Relaxed point defects in LaBaCuTiO6 (P4/mmm)

Each is one defect in a periodic cell, named by the atoms that it adds and removes. Nearby atoms may have rearranged, and its site needn't be the most stable one. Unless it was free, the lattice is the bulk crystal's, which may come from another functional.

One O vacancy (Ba16Cu16La16O95Ti16), relaxed in r2SCAN+U:
159
Lattice="3.9198 0 15.9336 -3.9198 -7.8396 15.9336 3.9198 -7.8396 -15.9336" pbc="T T T"
Cu 3.922 -7.84 -14.176
O 4.005 -7.84 -11.756
Ti 3.923 -7.84 -9.958
O 3.687 -7.84 -7.927
O 1.96 -11.76 -6.27
O 5.875 -7.84 -6.318
O 1.96 -3.92 -6.27
O 3.922 -9.804 -6.13
O 3.922 -5.875 -6.13
O 1.958 -7.84 -5.964
Ti 3.92 -7.84 -5.937
O 4.025 -7.84 -4.07
Ba 1.961 -9.784 -3.781
Ba 1.961 -5.895 -3.781
O 1.938 -7.84 -1.853
Cu 3.927 -7.84 -1.897
O 1.954 -11.76 -1.812
O 3.92 -9.795 -1.831
O 3.92 -5.884 -1.831
O 1.954 -3.919 -1.812
O 5.963 -7.84 -1.623
O 0 -11.656 0
La 1.937 -9.777 -0.003
O 0 -7.84 0
O 3.817 -7.84 -0.006
La 1.937 -5.902 -0.003
La 5.797 -5.797 -0.003
O 0 -4.023 0
O 3.92 -3.92 0
La 2.043 -2.042 0.003
O -0.001 -13.799 1.648
O -0.001 -1.88 1.648
O 5.957 -7.84 1.664
O 1.954 -11.76 1.841
O 0 -9.779 1.841
O 3.92 -9.793 1.826
O 1.939 -7.84 1.82
O 0 -5.9 1.841
O 3.92 -5.886 1.826
O 1.954 -3.919 1.841
Cu -0.008 -11.758 1.89
Cu 3.928 -11.758 1.92
Cu 0.007 -7.84 1.919
Cu 3.907 -7.84 1.886
Cu -0.008 -3.921 1.89
Cu 3.928 -3.921 1.92
Ba 5.903 -9.752 3.743
Ba 5.903 -5.927 3.743
Ba 1.94 -13.719 3.75
Ba 1.962 -9.818 3.778
Ba 1.962 -5.861 3.778
Ba 1.94 -1.961 3.75
O -0.068 -11.799 4.081
O 3.989 -11.75 4.079
O 0.075 -7.84 4.094
O 3.887 -7.84 4.072
O -0.068 -3.88 4.081
O 3.989 -3.929 4.079
Ti 0.003 -11.765 5.936
Ti 3.917 -11.757 5.929
Ti -0.002 -7.84 5.932
Ti 3.933 -7.84 5.929
Ti 0.003 -3.914 5.936
Ti 3.917 -3.923 5.929
O 1.959 -11.765 5.985
O 5.874 -7.84 6.011
O 1.959 -3.915 5.985
O 0.002 -9.804 6.131
O 3.919 -9.796 6.133
O 0.002 -5.875 6.131
O 3.919 -5.883 6.133
O -0.002 -13.713 6.187
O -0.002 -1.966 6.187
O 1.965 -7.84 6.265
La 1.96 -13.66 7.967
O 0.2 -11.738 7.973
O 3.72 -11.738 7.961
La -1.952 -9.758 7.962
La 1.96 -9.835 7.967
La 5.871 -9.758 7.971
O -0.191 -7.84 7.962
O 4.111 -7.84 7.972
La -1.952 -5.921 7.962
La 5.871 -5.921 7.971
La 1.96 -5.844 7.967
O 0.2 -3.941 7.973
O 3.72 -3.941 7.961
La 1.96 -2.019 7.967
O 3.921 -13.713 9.746
O 1.954 -7.84 9.669
O 3.921 -1.966 9.746
O 0.001 -9.796 9.8
O 3.918 -9.804 9.802
O 0.001 -5.883 9.8
O 3.918 -5.875 9.802
O 1.961 -11.765 9.948
O -1.954 -7.84 9.923
O 1.961 -3.915 9.948
Ti 0.003 -11.757 10.005
Ti 3.917 -11.765 9.998
Ti -0.013 -7.84 10.005
Ti 3.922 -7.84 10.002
Ti 0.003 -3.923 10.005
Ti 3.917 -3.914 9.998
O 3.845 -7.84 11.839
O -0.07 -11.75 11.855
O 3.987 -11.799 11.852
O 0.033 -7.84 11.862
O -0.07 -3.929 11.855
O 3.987 -3.88 11.852
Ba 1.98 -13.719 12.183
Ba -1.983 -9.752 12.191
Ba 1.958 -9.818 12.155
Ba -1.983 -5.927 12.191
Ba 1.958 -5.861 12.155
Ba 1.98 -1.961 12.183
Cu -0.008 -11.758 14.013
Cu 3.928 -11.758 14.043
Cu 0.013 -7.84 14.047
Cu 3.912 -7.84 14.014
Cu -0.008 -3.921 14.013
Cu 3.928 -3.921 14.043
O 1.966 -11.76 14.093
O 0 -9.793 14.108
O 3.92 -9.779 14.093
O 1.981 -7.84 14.114
O 0 -5.886 14.108
O 3.92 -5.9 14.093
O 1.966 -3.919 14.093
O 3.921 -13.799 14.285
O -2.038 -7.84 14.269
O 3.921 -1.88 14.285
La 1.983 -9.777 15.936
O 0.103 -7.84 15.94
La 1.983 -5.902 15.936
La -1.877 -5.797 15.937
O 0 -3.92 15.934
La 1.877 -2.042 15.93
O -2.043 -7.84 17.557
O 1.965 -11.76 17.746
O 1.965 -3.919 17.746
O 0 -9.795 17.765
Cu -0.007 -7.84 17.831
O 1.982 -7.84 17.787
O 0 -5.884 17.765
Ba 1.959 -9.784 19.714
Ba 1.959 -5.895 19.714
O -0.105 -7.84 20.004
Ti 0 -7.84 21.871
O 1.962 -7.84 21.897
O -0.002 -9.804 22.064
O -0.002 -5.875 22.064
O 1.96 -11.76 22.204
O 1.96 -3.92 22.204
O -1.955 -7.84 22.252
O 0.233 -7.84 23.86
Ti -0.003 -7.84 25.892
O -0.085 -7.84 27.689
Cu -0.002 -7.84 30.11
